Relaxed structures from a DFT study of one Cu atom on free-standing monolayer 1T-HfS2 with two S vacancies, one in each face and as close as they can be

They can include metastable forms and reference structures, such as a clean host or a free molecule. Learned potentials proposed many of the starting structures, and made any amorphous part.

A slab (CuHf16S30, net moment 1 μB), relaxed in r2SCAN+rVV10:
47
Lattice="14.5334 0 0 -7.2667 12.5863 0 0 0 17" pbc="T T F"
S 0.871 2.579 6.982
S 4.591 2.642 6.972
S 11.795 2.583 7.009
S -0.926 5.746 6.979
S 9.961 5.742 6.999
S 2.756 5.756 6.978
S -2.746 8.898 6.979
S 0.92 8.913 6.985
S 8.142 8.911 7.009
S -4.59 12.038 6.982
S -0.897 12.082 6.978
S 8.189 2.607 7.079
S 6.359 5.775 7.079
S 4.556 8.99 7.117
S 2.805 12.023 7.117
Hf 2.781 1.597 8.302
Hf 0.923 4.732 8.398
Hf 11.776 4.756 8.435
Hf 2.687 7.801 8.439
Hf 10.014 7.807 8.435
Hf -0.917 7.853 8.387
Hf -2.7 11.006 8.398
Hf 0.841 11 8.439
Hf 6.36 1.563 8.505
Hf 9.963 1.558 8.523
Hf -0.964 1.744 8.462
Hf 4.541 4.713 8.505
Hf 8.168 4.707 8.54
Hf 6.338 7.835 8.523
Hf -6.231 10.867 8.461
Hf 4.337 10.886 8.73
S 4.473 0.513 9.855
S 8.168 0.496 9.948
S 11.94 0.514 9.885
S 2.688 3.604 9.855
S -0.869 3.67 9.907
S 10.02 3.672 9.931
S -2.71 6.818 9.898
S 0.884 6.789 9.862
S 4.521 6.813 9.948
S 8.198 6.829 9.931
S -0.938 9.944 9.862
S -4.516 9.986 9.907
S 6.423 10.07 9.885
Cu 0.919 0.523 10.016
S 6.349 3.657 9.952
S 2.611 9.89 10.028

A slab (CuHf16S30, net moment 1 μB), relaxed in r2SCAN+rVV10:
47
Lattice="14.5334 0 0 -7.2667 12.5863 0 0 0 17" pbc="T T F"
S 4.609 2.664 6.933
S 9.944 5.744 6.945
S 0.879 2.571 6.992
S 8.173 2.618 7.042
S 11.729 2.637 6.96
S -0.925 5.766 6.953
S 2.748 5.779 6.958
S 6.352 5.773 7.042
S 8.146 8.843 6.96
S -2.738 8.906 6.953
S 0.917 8.923 6.983
S -4.603 12.065 6.991
S -0.89 12.081 6.958
S 4.543 8.999 7.115
S 2.796 12.025 7.115
Hf 2.884 1.667 8.247
Hf -1.002 1.913 8.397
Hf 0.92 4.782 8.389
Hf 11.747 4.807 8.419
Hf 2.681 7.818 8.431
Hf 10.034 7.774 8.419
Hf -0.921 7.862 8.377
Hf -6.113 10.766 8.397
Hf -2.668 10.996 8.389
Hf 0.842 11.003 8.432
Hf 6.408 1.572 8.497
Hf 9.966 1.597 8.484
Hf 8.181 4.726 8.514
Hf 4.563 4.767 8.497
Hf 6.363 7.836 8.483
Hf 4.28 10.864 8.73
Cu 6.693 12.258 9.595
S 4.467 0.539 9.817
S 2.698 3.603 9.817
S 8.162 0.519 9.932
S 11.89 0.562 9.889
S -0.892 3.737 9.923
S 6.354 3.671 9.932
S 10.015 3.688 9.918
S -2.689 6.841 9.892
S 0.881 6.807 9.863
S 4.528 6.813 9.932
S 8.199 6.833 9.918
S -4.478 9.949 9.922
S -0.934 9.95 9.863
S 6.429 10.02 9.889
S 2.592 9.89 10.067

A slab (CuHf16S30, net moment 1 μB), relaxed in r2SCAN+rVV10:
47
Lattice="14.5334 0 0 -7.2667 12.5863 0 0 0 17" pbc="T T F"
S 0.88 2.609 6.986
S 4.571 2.64 6.974
S 11.783 2.622 6.964
S 9.955 5.75 6.96
S -0.916 5.772 6.961
S 2.763 5.769 6.962
S -2.728 8.911 6.961
S 0.929 8.93 6.974
S 8.16 8.897 6.963
S -4.567 12.047 6.985
S -0.891 12.098 6.963
S 8.183 2.615 7.057
S 6.354 5.782 7.056
S 4.55 9.004 7.108
S 2.805 12.029 7.108
Hf 2.77 1.601 8.336
Hf -2.768 4.795 8.407
Hf 0.93 4.767 8.393
Hf -4.5 7.795 8.406
Hf 2.684 7.8 8.429
Hf -0.915 7.865 8.374
Hf -2.676 11.011 8.393
Hf 0.829 11.014 8.429
Hf 6.358 1.576 8.499
Hf 9.96 1.584 8.491
Hf -0.985 1.88 8.453
Hf 4.542 4.721 8.497
Hf 8.17 4.719 8.514
Hf 6.349 7.838 8.49
Hf -6.135 10.798 8.453
Hf 4.29 10.87 8.726
S 11.987 0.518 9.81
S 6.439 10.124 9.81
Cu 0.775 0.453 9.923
S 4.48 0.517 9.856
S 8.181 0.514 9.937
S 2.686 3.624 9.855
S -0.882 3.748 9.92
S 6.351 3.67 9.939
S 10.015 3.687 9.906
S -2.705 6.832 9.895
S 0.883 6.81 9.859
S 4.533 6.831 9.936
S 8.198 6.833 9.906
S -0.929 9.949 9.859
S -4.465 9.953 9.919
S 2.594 9.89 10.04

A slab (Hf16S30), relaxed in r2SCAN+rVV10:
46
Lattice="14.5334 0 0 -7.2667 12.5863 0 0 0 17" pbc="T T F"
S 4.688 2.691 6.929
S 11.791 2.61 7.025
S -0.909 5.745 7.029
S 2.758 5.749 6.997
S 9.984 5.748 7.023
S -2.732 8.903 7.029
S 0.914 8.903 7.023
S 8.169 8.88 7.025
S -0.896 12.076 6.997
S 0.88 2.497 7.109
S 8.224 2.623 7.09
S 6.398 5.787 7.09
S 4.548 8.969 7.142
S 2.788 12.017 7.142
S -4.654 12.077 7.111
Hf 2.981 1.707 8.248
Hf -0.911 7.849 8.436
Hf 6.453 1.568 8.532
Hf 9.98 1.563 8.544
Hf -1.038 1.823 8.503
Hf 0.934 4.733 8.45
Hf -2.757 4.786 8.501
Hf 4.599 4.781 8.532
Hf -4.487 7.781 8.501
Hf 2.685 7.786 8.463
Hf 6.357 7.837 8.545
Hf -6.194 10.749 8.503
Hf -2.688 11.004 8.45
Hf 0.832 10.995 8.463
Hf 8.201 4.719 8.565
Hf 4.298 10.856 8.739
S 11.946 0.486 9.878
S 4.495 0.554 9.851
S 2.742 3.593 9.852
S 0.89 6.781 9.907
S -0.936 9.943 9.907
S 6.407 10.078 9.879
S 8.184 0.492 9.988
S -0.876 3.686 9.985
S 6.369 3.661 9.977
S 10.019 3.66 9.971
S -2.693 6.82 9.972
S 4.531 6.818 9.989
S 8.194 6.822 9.972
S -4.499 9.959 9.985
S 2.6 9.876 10.071
